Relaxed structures from a DFT study of these cases:
- tetrakis(dimethylamido)hafnium adsorbed on a full inhibitor layer of hexafluoroacetylacetone (enol) (bound by Hhfac → C5HO2F6* + ½ H2; 2.0 per nm²) on bare W(110)
- the reaction Hf(NMe2)4 → C8H23HfN4* + H* (by C-H scission; Hf(NMe2)4 = tetrakis(dimethylamido)hafnium) at a full inhibitor layer of hexafluoroacetylacetone (enol) (bound by Hhfac → C5HO2F6* + ½ H2; 2.0 per nm²) on bare W(110)
- tetrakis(dimethylamido)hafnium adsorbed on a full inhibitor layer of hexafluoroacetylacetone (enol) (bound by Hhfac → C5HO2F6* + ½ H2; 2.0 per nm²), less one molecule per cell, on bare W(110)
- the reaction Hf(NMe2)4 → C8H23HfN4* + H* (by C-H scission; Hf(NMe2)4 = tetrakis(dimethylamido)hafnium) at a full inhibitor layer of hexafluoroacetylacetone (enol) (bound by Hhfac → C5HO2F6* + ½ H2; 2.0 per nm²), less one molecule per cell, on bare W(110)

They can include metastable forms and reference structures, such as a clean host or a free molecule. Learned potentials proposed many of the starting structures, and made any amorphous part.

A slab (C23F18H27HfN4O6W84), relaxed in r2SCAN+rVV10 with the first 42 atoms held:
163
Lattice="12.9382 0 0 -5.9863 11.47 0 0 0 30" pbc="T T F"
W 3.862 0.273 6
W 11.586 0.819 6
W 6.373 1.365 6
W 1.159 1.912 6
W 8.883 2.458 6
W 3.669 3.004 6
W -1.545 3.55 6
W 6.179 4.096 6
W 0.965 4.643 6
W 8.69 5.189 6
W 3.476 5.735 6
W -1.738 6.281 6
W 5.986 6.827 6
W 0.772 7.374 6
W 8.497 7.92 6
W 3.283 8.466 6
W -1.931 9.012 6
W 5.793 9.558 6
W 0.579 10.104 6
W -4.635 10.651 6
W 3.09 11.197 6
W 0 0 8.235
W 7.724 0.546 8.235
W 2.51 1.092 8.235
W 10.235 1.639 8.235
W 5.021 2.185 8.235
W -0.193 2.731 8.235
W 7.531 3.277 8.235
W 2.317 3.823 8.235
W 10.042 4.37 8.235
W 4.828 4.916 8.235
W -0.386 5.462 8.235
W 7.338 6.008 8.235
W 2.124 6.554 8.235
W -3.09 7.101 8.235
W 4.635 7.647 8.235
W -0.579 8.193 8.235
W 7.145 8.739 8.235
W 1.931 9.285 8.235
W -3.283 9.832 8.235
W 4.441 10.378 8.235
W -0.772 10.924 8.235
W 11.587 0.823 10.435
W 6.174 4.101 10.441
W 8.669 5.192 10.444
W 5.991 6.811 10.448
W 5.771 9.568 10.431
W 0.568 10.108 10.45
W 3.857 0.27 10.476
W 6.381 1.382 10.479
W 1.161 1.906 10.496
W 8.89 2.46 10.524
W 3.666 3.008 10.48
W -1.549 3.534 10.513
W 0.968 4.632 10.494
W 3.47 5.734 10.51
W -1.732 6.262 10.465
W 0.753 7.382 10.454
W 8.52 7.931 10.468
W 3.269 8.441 10.506
W -1.924 9.009 10.463
W -4.621 10.645 10.501
W 3.071 11.192 10.489
W 4.997 2.159 12.615
W 7.333 5.986 12.585
W -0.58 8.201 12.593
W 7.113 8.699 12.605
W 4.509 10.369 12.589
W -0.715 10.92 12.623
W 7.745 0.506 12.659
W 2.566 1.095 12.667
W 10.294 1.499 12.73
W -0.199 2.755 12.678
W 7.495 3.319 12.724
W 2.265 3.78 12.7
W 10.005 4.48 12.677
W 4.834 4.871 12.652
W -0.386 5.495 12.684
W 2.019 6.536 12.705
W -3.123 7.088 12.651
W 4.755 7.607 12.685
W -3.155 9.836 12.722
W 6.92 11.42 12.678
W 1.921 9.273 12.758
O 4.32 6.295 14.241
O 4.335 9.033 14.191
O 8.773 1.322 14.262
O 11.252 2.554 14.267
O -3.649 8.493 14.287
O -3.707 11.261 14.258
C 10.539 3.713 14.646
C 7.918 8.572 14.624
C 8.162 2.538 14.668
C 9.081 3.683 14.698
C 2.973 6.392 14.661
C 2.355 7.726 14.719
C 3 9.054 14.68
C 7.273 9.881 14.673
C -5.077 11.228 14.652
H -0.568 8.254 14.887
F -0.545 5.115 15.136
F 7.441 6.267 15.09
H -0.874 10.668 15.133
F 2.524 4.11 15.195
H 6.318 9.845 15.19
H 8.688 4.515 15.268
H 1.457 7.722 15.329
C 7.518 7.55 15.646
C -1.663 4.477 15.693
C 2.71 5.384 15.739
F 6.445 1.39 15.835
F 1.136 1.829 15.787
H -2.06 7.899 15.764
C 0.713 0.559 15.911
C 7.372 2.356 15.933
C -1.004 8.115 15.941
H -2.424 10.337 15.926
C 3.001 9.828 15.975
F 3.881 10.835 15.958
C -1.357 10.449 16.135
F -2.397 5.442 16.248
F 6.325 7.777 16.181
F 12.361 0.583 16.269
F 6.741 3.496 16.269
F 1.796 10.332 16.268
H -0.506 7.244 16.367
F 1.618 5.647 16.452
F 3.737 5.246 16.581
F 8.414 7.427 16.634
F -1.164 3.715 16.665
N -0.781 9.28 16.718
H -1.197 11.335 16.753
F 1.405 0.028 16.951
F 8.169 2.024 16.975
F 3.352 9.027 17.021
H -3.335 9.368 18.021
H 0.256 5.513 18.581
H 8.516 0.453 18.748
Hf -0.185 9.258 18.7
H 2.559 6.43 18.824
H 6.286 1.576 19.022
H -1.122 6.553 18.973
N 0.76 7.502 19.114
C -3.337 9.281 19.108
H 2.65 10.2 19.097
C -0.085 6.323 19.239
N 0.705 10.989 19.281
H 2.762 8.086 19.401
H -3.895 8.37 19.373
C 2.145 11.124 19.392
C 2.129 7.201 19.478
H -3.899 10.137 19.511
H 4.923 0.601 19.606
N -1.986 9.245 19.615
C 6.006 0.734 19.67
H -0.086 5.932 20.267
H 2.448 11.35 20.425
H 2.196 6.827 20.51
H 6.25 1.024 20.703
C -1.936 9.125 21.059
H -2.435 8.21 21.412
H -0.898 9.088 21.414
H -2.418 9.98 21.556

A slab (C23F18H27HfN4O6W84), relaxed in r2SCAN+rVV10 with the first 42 atoms held:
163
Lattice="12.9382 0 0 -5.9863 11.47 0 0 0 30" pbc="T T F"
W 3.862 0.273 6
W 11.586 0.819 6
W 6.373 1.365 6
W 1.159 1.912 6
W 8.883 2.458 6
W 3.669 3.004 6
W -1.545 3.55 6
W 6.179 4.096 6
W 0.965 4.643 6
W 8.69 5.189 6
W 3.476 5.735 6
W -1.738 6.281 6
W 5.986 6.827 6
W 0.772 7.374 6
W 8.497 7.92 6
W 3.283 8.466 6
W -1.931 9.012 6
W 5.793 9.558 6
W 0.579 10.104 6
W -4.635 10.651 6
W 3.09 11.197 6
W 0 0 8.235
W 7.724 0.546 8.235
W 2.51 1.092 8.235
W 10.235 1.639 8.235
W 5.021 2.185 8.235
W -0.193 2.731 8.235
W 7.531 3.277 8.235
W 2.317 3.823 8.235
W 10.042 4.37 8.235
W 4.828 4.916 8.235
W -0.386 5.462 8.235
W 7.338 6.008 8.235
W 2.124 6.554 8.235
W -3.09 7.101 8.235
W 4.635 7.647 8.235
W -0.579 8.193 8.235
W 7.145 8.739 8.235
W 1.931 9.285 8.235
W -3.283 9.832 8.235
W 4.441 10.378 8.235
W -0.772 10.924 8.235
W 11.586 0.823 10.434
W 6.174 4.1 10.44
W 8.669 5.193 10.444
W 5.992 6.811 10.448
W 5.77 9.567 10.432
W 3.857 0.271 10.475
W 6.38 1.381 10.48
W 1.16 1.907 10.495
W 8.889 2.459 10.525
W 3.666 3.008 10.479
W -1.55 3.534 10.513
W 0.967 4.632 10.494
W 3.472 5.734 10.509
W -1.732 6.263 10.466
W 0.753 7.382 10.454
W 8.52 7.932 10.469
W 3.269 8.441 10.506
W -1.924 9.01 10.464
W 0.569 10.108 10.451
W -4.621 10.646 10.501
W 3.07 11.19 10.49
W 4.996 2.157 12.614
W 4.838 4.87 12.65
W 7.335 5.985 12.582
W -0.579 8.202 12.596
W 7.113 8.698 12.608
W 4.508 10.368 12.59
W -0.714 10.92 12.624
W 7.746 0.504 12.662
W 2.567 1.096 12.666
W 10.294 1.498 12.728
W -0.2 2.759 12.679
W 7.496 3.317 12.725
W 2.266 3.779 12.699
W 10.004 4.479 12.68
W -0.386 5.496 12.68
W 2.021 6.532 12.703
W -3.123 7.088 12.652
W 4.758 7.605 12.687
W -3.154 9.84 12.721
W 6.918 11.421 12.673
W 1.92 9.269 12.762
O 4.335 6.291 14.244
O 4.327 9.033 14.192
O 8.777 1.31 14.266
O 11.247 2.554 14.264
O -3.652 8.503 14.283
O -3.712 11.272 14.262
C 10.53 3.711 14.646
C 7.916 8.584 14.628
C -5.084 11.24 14.646
C 8.159 2.524 14.666
C 9.07 3.676 14.69
C 2.986 6.378 14.656
C 2.358 7.707 14.715
C 2.993 9.039 14.685
C 7.268 9.891 14.669
H -0.546 8.288 14.902
F 7.486 6.287 15.146
F 2.546 4.095 15.196
F -0.555 5.096 15.172
H 6.314 9.853 15.187
H -0.905 10.634 15.156
H 8.674 4.505 15.261
H 1.458 7.696 15.324
C -1.68 4.465 15.706
C 2.727 5.37 15.734
C 7.532 7.577 15.671
H -2.061 7.872 15.709
F 1.105 1.847 15.775
C 0.685 0.575 15.897
F 6.484 1.342 15.859
C 7.377 2.341 15.935
C -1.018 8.108 15.934
H -2.47 10.333 15.926
C 2.988 9.786 15.993
F 3.812 10.84 15.98
F 12.328 0.595 16.238
F 6.332 7.796 16.197
C -1.404 10.428 16.153
F 6.709 3.465 16.252
F -2.419 5.43 16.258
F 1.762 10.212 16.322
F 1.631 5.63 16.445
H -0.519 7.235 16.354
F 3.751 5.24 16.58
F -1.204 3.692 16.684
F 8.427 7.504 16.668
N -0.852 9.255 16.748
H -1.235 11.316 16.767
F 1.364 0.054 16.952
F 8.186 2.056 16.984
F 3.41 8.983 17.013
H 0.188 5.594 18.319
H -2.864 10.678 18.508
H 8.333 0.316 18.647
H -1.208 6.61 18.701
Hf -0.356 9.183 18.778
H 2.486 6.457 18.89
H -4.068 9.445 18.873
H 6.157 1.527 19.031
C -0.204 6.318 19.042
H 2.415 10.064 19.008
N 0.661 7.483 19.171
C -3.212 9.996 19.287
N 0.517 10.931 19.292
C 1.966 11.011 19.322
C 1.992 7.123 19.609
H 4.791 0.606 19.688
C 5.879 0.699 19.699
H 2.615 8.011 19.724
N -2.152 9.104 19.712
H -0.331 5.797 20.001
H -3.583 10.609 20.121
H 2.334 11.23 20.335
H -3.413 7.542 20.384
H 1.965 6.601 20.575
H 6.178 0.986 20.718
C -2.597 8.189 20.739
H -1.778 7.549 21.071
H -2.973 8.732 21.618

A slab (C23F18H27HfN4O6W84), relaxed in r2SCAN+rVV10 with the first 42 atoms held:
163
Lattice="12.9382 0 0 -5.9863 11.47 0 0 0 30" pbc="T T F"
W 3.862 0.273 6
W 11.586 0.819 6
W 6.373 1.365 6
W 1.159 1.912 6
W 8.883 2.458 6
W 3.669 3.004 6
W -1.545 3.55 6
W 6.179 4.096 6
W 0.965 4.643 6
W 8.69 5.189 6
W 3.476 5.735 6
W -1.738 6.281 6
W 5.986 6.827 6
W 0.772 7.374 6
W 8.497 7.92 6
W 3.283 8.466 6
W -1.931 9.012 6
W 5.793 9.558 6
W 0.579 10.104 6
W -4.635 10.651 6
W 3.09 11.197 6
W 0 0 8.235
W 7.724 0.546 8.235
W 2.51 1.092 8.235
W 10.235 1.639 8.235
W 5.021 2.185 8.235
W -0.193 2.731 8.235
W 7.531 3.277 8.235
W 2.317 3.823 8.235
W 10.042 4.37 8.235
W 4.828 4.916 8.235
W -0.386 5.462 8.235
W 7.338 6.008 8.235
W 2.124 6.554 8.235
W -3.09 7.101 8.235
W 4.635 7.647 8.235
W -0.579 8.193 8.235
W 7.145 8.739 8.235
W 1.931 9.285 8.235
W -3.283 9.832 8.235
W 4.441 10.378 8.235
W -0.772 10.924 8.235
W 11.584 0.821 10.436
W 6.17 4.098 10.438
W 8.671 5.192 10.439
W 5.989 6.816 10.449
W 0.757 7.382 10.447
W 5.774 9.563 10.438
W 0.574 10.111 10.436
W 3.855 0.274 10.472
W 6.385 1.389 10.479
W 1.157 1.904 10.495
W 8.89 2.461 10.526
W 3.663 3.006 10.485
W -1.554 3.532 10.513
W 0.965 4.627 10.489
W 3.474 5.735 10.512
W -1.736 6.26 10.472
W 8.524 7.936 10.481
W 3.274 8.439 10.513
W -1.924 9.011 10.459
W -4.622 10.645 10.511
W 3.074 11.186 10.493
W 7.339 5.971 12.545
W 4.993 2.16 12.612
W -0.56 8.223 12.558
W 7.13 8.68 12.642
W 4.501 10.367 12.598
W -0.714 10.914 12.585
W 7.737 0.499 12.654
W 2.576 1.083 12.694
W 10.287 1.499 12.732
W -0.216 2.765 12.666
W 7.492 3.325 12.75
W 2.259 3.771 12.685
W 9.981 4.469 12.692
W 4.838 4.874 12.66
W -0.386 5.488 12.685
W 2.026 6.519 12.702
W -3.149 7.096 12.696
W 4.763 7.618 12.714
W -3.132 9.855 12.749
W 6.926 11.409 12.664
W 1.898 9.261 12.777
H -1.377 6.923 13.679
O 4.252 9.053 14.219
O 8.764 1.326 14.255
O 11.248 2.538 14.281
O 4.32 6.289 14.257
O -3.638 11.296 14.341
O -3.589 8.538 14.353
C 7.296 9.946 14.621
C -5.031 11.287 14.633
C 8.158 2.534 14.689
C 9.079 3.679 14.707
C 10.542 3.703 14.655
C 2.969 6.35 14.667
C 2.313 7.666 14.706
C 7.967 8.636 14.66
C 2.913 9.019 14.712
F -0.488 4.986 15.243
H 6.349 9.908 15.155
F 2.514 4.085 15.268
H 8.687 4.513 15.275
H 1.397 7.626 15.288
H -1.083 8.972 15.325
C -1.657 4.431 15.726
C 2.73 5.359 15.769
F 8.082 6.552 15.783
C 7.625 7.808 15.843
C 0.686 0.579 15.896
F 6.51 1.333 15.903
F 1.135 1.841 15.866
C 7.409 2.331 15.973
C 2.852 9.704 16.047
H -1.099 11.046 15.966
F 6.337 7.776 16.148
F 3.481 10.879 16.064
F 12.32 0.604 16.197
F -2.36 5.453 16.243
C -1.687 8.671 16.188
F 6.748 3.45 16.327
H -2.005 7.637 16.27
F 1.569 9.9 16.435
F 1.665 5.65 16.522
F 3.785 5.238 16.584
F -1.279 3.646 16.742
F 8.234 2.026 17.005
F 8.255 8.351 17
F 3.427 8.947 17.023
C -1.526 10.885 16.957
F -4.674 11.456 16.965
H 3.63 0.104 17.105
N -2.003 9.509 17.096
H -0.765 11.075 17.715
H 8.812 5.125 18.112
H 7.762 6.49 18.495
H -1.801 5.14 18.837
C 8.617 5.914 18.849
H -0.131 8.454 18.836
Hf -3.085 8.768 18.931
N -3.148 6.753 19.046
H 6.225 9.809 18.964
H 0.716 0.276 19.327
C -2.041 5.948 19.54
H 6.787 8.208 19.469
N -4.706 9.729 19.612
H 2.414 0.038 19.746
H -1.143 6.55 19.68
C 6.858 9.275 19.686
H 0.438 9.885 19.697
H 8.327 5.425 19.789
C -0.191 8.988 19.788
C -4.588 11.142 19.935
N -1.562 9.339 20.12
H -2.288 5.485 20.505
H 0.26 8.347 20.558
H 6.438 9.44 20.687
H -4.816 11.33 20.993
C -1.619 10.108 21.349
H -1.084 11.064 21.252
H -2.651 10.318 21.629
H -1.154 9.555 22.175

A slab (C23F18H27HfN4O6W84), relaxed in r2SCAN+rVV10 with the first 42 atoms held:
163
Lattice="12.9382 0 0 -5.9863 11.47 0 0 0 30" pbc="T T F"
W 3.862 0.273 6
W 11.586 0.819 6
W 6.373 1.365 6
W 1.159 1.912 6
W 8.883 2.458 6
W 3.669 3.004 6
W -1.545 3.55 6
W 6.179 4.096 6
W 0.965 4.643 6
W 8.69 5.189 6
W 3.476 5.735 6
W -1.738 6.281 6
W 5.986 6.827 6
W 0.772 7.374 6
W 8.497 7.92 6
W 3.283 8.466 6
W -1.931 9.012 6
W 5.793 9.558 6
W 0.579 10.104 6
W -4.635 10.651 6
W 3.09 11.197 6
W 0 0 8.235
W 7.724 0.546 8.235
W 2.51 1.092 8.235
W 10.235 1.639 8.235
W 5.021 2.185 8.235
W -0.193 2.731 8.235
W 7.531 3.277 8.235
W 2.317 3.823 8.235
W 10.042 4.37 8.235
W 4.828 4.916 8.235
W -0.386 5.462 8.235
W 7.338 6.008 8.235
W 2.124 6.554 8.235
W -3.09 7.101 8.235
W 4.635 7.647 8.235
W -0.579 8.193 8.235
W 7.145 8.739 8.235
W 1.931 9.285 8.235
W -3.283 9.832 8.235
W 4.441 10.378 8.235
W -0.772 10.924 8.235
W 11.587 0.822 10.437
W 6.171 4.103 10.444
W 8.667 5.193 10.444
W 5.772 9.565 10.435
W 0.573 10.111 10.436
W 3.854 0.271 10.472
W 6.386 1.389 10.476
W 1.157 1.901 10.495
W 8.888 2.462 10.527
W 3.662 3.006 10.481
W -1.553 3.531 10.51
W 0.965 4.625 10.49
W 3.473 5.736 10.51
W -1.734 6.258 10.469
W 5.989 6.814 10.453
W 0.757 7.382 10.45
W 8.525 7.932 10.479
W 3.272 8.439 10.511
W -1.924 9.009 10.46
W -4.622 10.644 10.505
W 3.075 11.189 10.495
W 4.989 2.161 12.609
W 7.337 5.98 12.574
W -0.56 8.225 12.564
W 7.119 8.692 12.617
W 4.5 10.372 12.592
W -0.719 10.913 12.582
W 7.742 0.501 12.655
W 2.571 1.084 12.685
W 10.3 1.505 12.737
W -0.211 2.763 12.67
W 2.261 3.77 12.683
W 9.985 4.463 12.673
W 4.828 4.873 12.656
W -0.386 5.486 12.687
W 2.029 6.515 12.705
W -3.14 7.099 12.691
W 4.753 7.616 12.711
W 6.925 11.406 12.672
W 7.486 3.318 12.752
W 1.896 9.263 12.776
W -3.148 9.843 12.751
H -1.374 6.927 13.68
O 8.791 1.32 14.25
O 4.243 9.055 14.212
O 11.257 2.559 14.296
O 4.332 6.289 14.268
O -3.678 11.276 14.338
O -3.604 8.503 14.353
C 10.541 3.724 14.644
C 7.949 8.58 14.637
C 8.181 2.524 14.688
C 9.079 3.687 14.684
C 2.979 6.347 14.672
C 2.316 7.66 14.711
C 2.908 9.016 14.711
C 7.284 9.883 14.655
C -5.068 11.235 14.654
H 4.538 0.132 15.052
F -0.5 5.02 15.231
F 7.52 6.297 15.221
H 6.327 9.839 15.166
F 2.509 4.079 15.282
H 8.677 4.515 15.254
H 1.395 7.617 15.286
C -1.699 4.51 15.7
C 7.533 7.596 15.69
C 2.733 5.356 15.774
C 0.644 0.53 15.914
F 1.07 1.804 15.87
H -1.301 9.948 15.92
F 6.726 1.201 16.009
C 7.505 2.302 16.005
C 2.854 9.71 16.039
C -1.489 11.018 15.978
H 4.03 1.971 16.119
F -2.417 5.566 16.11
F 3.474 10.89 16.051
F 12.282 0.536 16.223
F 6.313 7.82 16.175
F 6.733 3.35 16.352
F 1.571 9.903 16.436
F 1.671 5.651 16.53
F 3.788 5.227 16.593
F 8.39 7.571 16.735
H -0.755 7.667 16.728
F -1.369 3.795 16.784
F 8.392 2.128 17.019
F 3.439 8.965 17.02
F -4.694 11.434 16.988
N 4.273 0.11 17.1
C 4.019 1.552 17.127
H -2.277 8.275 17.389
H 3.042 1.73 17.575
H 4.784 2.039 17.734
C -1.304 7.842 17.666
H -1.51 6.864 18.118
H 1.326 7.917 18.077
N -0.565 8.712 18.565
H 0.956 11.296 18.628
C 0.712 8.152 18.953
Hf -1.543 10.403 18.964
H 7.81 8.982 19.17
H 6.978 1.432 19.352
H 0.575 7.223 19.522
H -3.69 7.991 19.459
H -4.971 11.443 19.506
C 6.822 0.37 19.577
H 1.265 8.856 19.576
N -3.381 10.053 19.666
C -4.225 8.883 19.786
H 2.575 0.68 19.935
C -4.057 11.272 20.085
H 7.629 0.038 20.242
N 5.505 0.131 20.16
H -4.543 8.73 20.826
H 5.375 1.94 21.237
H -4.319 11.244 21.152
C 5.295 0.856 21.391
H 4.305 0.639 21.796
H 6.038 0.576 22.148

A slab (C15F18H3O6W84), relaxed in r2SCAN+rVV10 with the first 42 atoms held:
126
Lattice="12.9382 0 0 -5.9863 11.47 0 0 0 25" pbc="T T F"
W 3.862 0.273 6
W 11.586 0.819 6
W 6.373 1.365 6
W 1.159 1.912 6
W 8.883 2.458 6
W 3.669 3.004 6
W -1.545 3.55 6
W 6.179 4.096 6
W 0.965 4.643 6
W 8.69 5.189 6
W 3.476 5.735 6
W -1.738 6.281 6
W 5.986 6.827 6
W 0.772 7.374 6
W 8.497 7.92 6
W 3.283 8.466 6
W -1.931 9.012 6
W 5.793 9.558 6
W 0.579 10.104 6
W -4.635 10.651 6
W 3.09 11.197 6
W 0 0 8.235
W 7.724 0.546 8.235
W 2.51 1.092 8.235
W 10.235 1.639 8.235
W 5.021 2.185 8.235
W -0.193 2.731 8.235
W 7.531 3.277 8.235
W 2.317 3.823 8.235
W 10.042 4.37 8.235
W 4.828 4.916 8.235
W -0.386 5.462 8.235
W 7.338 6.008 8.235
W 2.124 6.554 8.235
W -3.09 7.101 8.235
W 4.635 7.647 8.235
W -0.579 8.193 8.235
W 7.145 8.739 8.235
W 1.931 9.285 8.235
W -3.283 9.832 8.235
W 4.441 10.378 8.235
W -0.772 10.924 8.235
W 11.589 0.822 10.436
W 6.175 4.104 10.443
W 8.668 5.194 10.445
W 0.753 7.38 10.449
W 5.771 9.569 10.434
W 0.572 10.111 10.44
W 3.857 0.269 10.476
W 6.384 1.387 10.475
W 1.163 1.905 10.498
W 8.891 2.461 10.524
W 3.666 3.005 10.483
W -1.546 3.534 10.512
W 0.967 4.627 10.494
W 3.472 5.732 10.511
W -1.736 6.256 10.46
W 5.99 6.815 10.452
W 8.52 7.932 10.475
W 3.272 8.441 10.509
W -1.926 9.007 10.458
W -4.62 10.646 10.511
W 3.074 11.19 10.495
W 5 2.154 12.612
W 7.335 5.995 12.591
W -0.584 8.2 12.55
W 7.108 8.704 12.612
W 4.498 10.373 12.593
W -0.709 10.913 12.592
W 7.745 0.503 12.655
W 2.573 1.082 12.684
W 10.3 1.508 12.738
W -0.198 2.754 12.681
W 7.493 3.317 12.728
W 2.266 3.771 12.707
W 9.995 4.479 12.667
W 4.838 4.877 12.651
W -0.391 5.507 12.686
W 2.006 6.527 12.7
W -3.116 7.095 12.667
W 4.748 7.618 12.7
W 6.927 11.423 12.682
W 1.899 9.273 12.776
W -3.129 9.836 12.753
O 8.778 1.357 14.234
O 4.305 6.289 14.237
O 4.24 9.042 14.192
O 11.247 2.6 14.267
O -3.621 8.48 14.309
O -3.667 11.256 14.293
C 10.528 3.757 14.645
C 7.943 8.569 14.626
C 8.165 2.556 14.679
C 9.072 3.706 14.722
C 2.956 6.353 14.657
C 2.306 7.668 14.725
C 2.91 9.015 14.71
C 7.298 9.877 14.674
C -5.045 11.222 14.652
F 2.495 4.055 15.127
F -0.522 5.144 15.061
F 7.443 6.263 15.066
H 6.348 9.844 15.199
H 8.67 4.533 15.292
H 1.397 7.632 15.319
C 7.52 7.548 15.643
C -1.669 4.574 15.654
C 2.707 5.32 15.717
F 6.46 1.33 15.775
F 1.105 1.834 15.775
C 0.7 0.557 15.904
C 7.354 2.32 15.928
C 2.877 9.734 16.034
F 3.547 10.892 15.995
F -2.376 5.599 16.116
F 6.314 7.775 16.146
F 12.332 0.569 16.213
F 6.684 3.437 16.263
F 1.615 9.978 16.416
F 3.751 5.143 16.519
F 1.634 5.558 16.457
F 8.389 7.41 16.64
F -1.196 3.874 16.678
F 1.362 0.046 16.96
F 8.132 1.988 16.976
F 3.453 8.986 17.004

A slab (C18F12H26HfN4O4W84), relaxed in r2SCAN+rVV10 with the first 42 atoms held:
149
Lattice="12.9382 0 0 -5.9863 11.47 0 0 0 27.5" pbc="T T F"
W 3.862 0.273 6
W 11.586 0.819 6
W 6.373 1.365 6
W 1.159 1.912 6
W 8.883 2.458 6
W 3.669 3.004 6
W -1.545 3.55 6
W 6.179 4.096 6
W 0.965 4.643 6
W 8.69 5.189 6
W 3.476 5.735 6
W -1.738 6.281 6
W 5.986 6.827 6
W 0.772 7.374 6
W 8.497 7.92 6
W 3.283 8.466 6
W -1.931 9.012 6
W 5.793 9.558 6
W 0.579 10.104 6
W -4.635 10.651 6
W 3.09 11.197 6
W 0 0 8.235
W 7.724 0.546 8.235
W 2.51 1.092 8.235
W 10.235 1.639 8.235
W 5.021 2.185 8.235
W -0.193 2.731 8.235
W 7.531 3.277 8.235
W 2.317 3.823 8.235
W 10.042 4.37 8.235
W 4.828 4.916 8.235
W -0.386 5.462 8.235
W 7.338 6.008 8.235
W 2.124 6.554 8.235
W -3.09 7.101 8.235
W 4.635 7.647 8.235
W -0.579 8.193 8.235
W 7.145 8.739 8.235
W 1.931 9.285 8.235
W -3.283 9.832 8.235
W 4.441 10.378 8.235
W -0.772 10.924 8.235
W 11.568 0.818 10.443
W 0.757 7.386 10.438
W 0.571 10.111 10.444
W 3.852 0.273 10.48
W 6.377 1.371 10.463
W 1.149 1.899 10.499
W 8.88 2.453 10.467
W 3.665 3.007 10.48
W -1.544 3.544 10.47
W 6.18 4.089 10.471
W 0.974 4.633 10.479
W 8.697 5.188 10.478
W 3.482 5.734 10.512
W -1.738 6.261 10.454
W 6 6.811 10.462
W 8.517 7.923 10.496
W 3.272 8.45 10.52
W -1.931 9 10.456
W 5.766 9.571 10.458
W -4.633 10.639 10.518
W 3.071 11.181 10.494
W 10.246 1.627 12.601
W -0.207 2.74 12.625
W 7.537 3.29 12.613
W 10.036 4.362 12.635
W -0.419 5.46 12.622
W 7.355 5.957 12.648
W -0.58 8.178 12.555
W 7.101 8.682 12.63
W 4.469 10.401 12.638
W -0.707 10.889 12.578
W 7.728 0.58 12.652
W 2.558 1.074 12.672
W 5.01 2.163 12.653
W 2.276 3.775 12.689
W 4.818 4.908 12.662
W 1.993 6.528 12.679
W -3.089 7.067 12.69
W 4.738 7.624 12.718
W -3.142 9.822 12.735
W 6.896 11.439 12.733
W 1.882 9.263 12.771
O 4.28 9.053 14.24
O 4.279 6.293 14.296
O -3.62 8.456 14.297
O -3.632 11.235 14.29
C 2.909 6.375 14.64
C 7.947 8.543 14.634
H 4.796 1.706 14.664
C 2.287 7.708 14.705
C 2.93 9.036 14.695
C 7.316 9.861 14.682
C -5.007 11.202 14.671
H 7.547 1.007 14.854
F 2.591 4.072 15.143
F 7.569 6.237 15.145
H 6.37 9.837 15.218
H 1.37 7.703 15.287
H 7.62 2.724 15.356
H 5.366 3.305 15.354
C 5.097 2.276 15.63
C 7.415 1.71 15.746
C 2.536 5.366 15.674
C 7.558 7.531 15.67
H -1.331 10.245 15.661
F 1.305 1.745 15.886
C 0.807 0.497 15.955
C 2.868 9.763 16.006
F 3.546 10.92 15.986
F 1.298 5.519 16.137
H 4.155 2.285 16.185
F 6.333 7.719 16.151
F 12.452 0.586 16.303
N 6.126 1.591 16.326
H -0.993 8.636 16.324
H 8.207 1.425 16.439
F 1.591 10.031 16.359
H -2.609 9.347 16.488
C -1.537 9.578 16.507
F 3.376 5.331 16.717
F 8.414 7.481 16.701
F 3.401 9.027 17.01
F -4.534 11.359 16.984
N -1.145 10.198 17.749
Hf 5.652 0.536 18.075
H 5.461 3.425 18.678
H 3.731 3.747 18.776
H -0.857 8.423 18.869
C -1.409 9.373 18.91
N 4.266 1.713 18.97
H -2.478 9.136 19.006
H 2.165 1.898 19.063
H 1.582 9.798 19.087
N 7.36 0.419 19.164
C 4.538 3.122 19.183
H 3.108 10.679 19.212
H 2.789 0.271 19.349
C 2.984 1.329 19.525
H 9.025 1.684 19.467
H 7.457 2.5 19.482
C 2.06 10.669 19.542
C 7.974 1.582 19.775
H -1.103 9.887 19.831
H 4.642 3.368 20.25
H 2.942 1.514 20.609
H 2.061 10.528 20.633
H 7.957 1.527 20.873
